Relaxed surfaces of ScZr2N2 (Immm)

Miller indices refer to the conventional cell with roughly a = 3.3 Å, b = 4.6 Å, c = 9.8 Å. A slab's termination, or an adsorbate's site, needn't be the most stable one. Unless it was free, the lattice is the bulk crystal's, which may come from another functional.

A (011) slab (4 N, 2 Sc and 4 Zr atoms), relaxed in RPBE:
10
Lattice="3.3026 0 0 1.6513 5.4368 0 0 0 21.7823" pbc="T T F"
Zr 3.303 4.763 7.613
N 1.651 3.427 8.114
Sc 3.303 1.927 8.75
N 1.651 0.432 9.443
Zr 1.651 4.481 10.202
Zr 1.651 1.267 11.58
N 1.651 5.315 12.34
Sc 3.303 3.82 13.032
N 1.651 2.32 13.669
Zr 3.303 0.985 14.169

A (011) slab with CO added as an adsorbate (1 C, 8 N, 1 O, 4 Sc and 8 Zr atoms), relaxed in RPBE with the first 10 atoms held:
22
Lattice="1.6513 5.4368 0 -6.6052 0 0 0 0 21.7823" pbc="T T F"
Zr -3.303 4.763 6.363
Zr 0 4.763 6.363
N -4.954 3.427 6.864
N -1.651 3.427 6.864
Sc -3.303 1.927 7.5
Sc 0 1.927 7.5
N -4.954 0.432 8.193
N -1.651 0.432 8.193
Zr -4.954 4.481 8.952
Zr -1.651 4.481 8.952
Zr -1.642 1.296 10.281
Zr -4.956 1.273 10.352
N -4.951 5.354 11.07
N -1.624 5.372 11.107
Sc -3.32 3.835 11.773
Sc 0.076 3.934 11.92
N -1.693 2.356 12.259
N -4.882 2.384 12.398
Zr -3.224 0.997 12.955
Zr -0.102 1.06 12.971
C 0.17 5.23 13.875
O -0.911 4.512 14.082
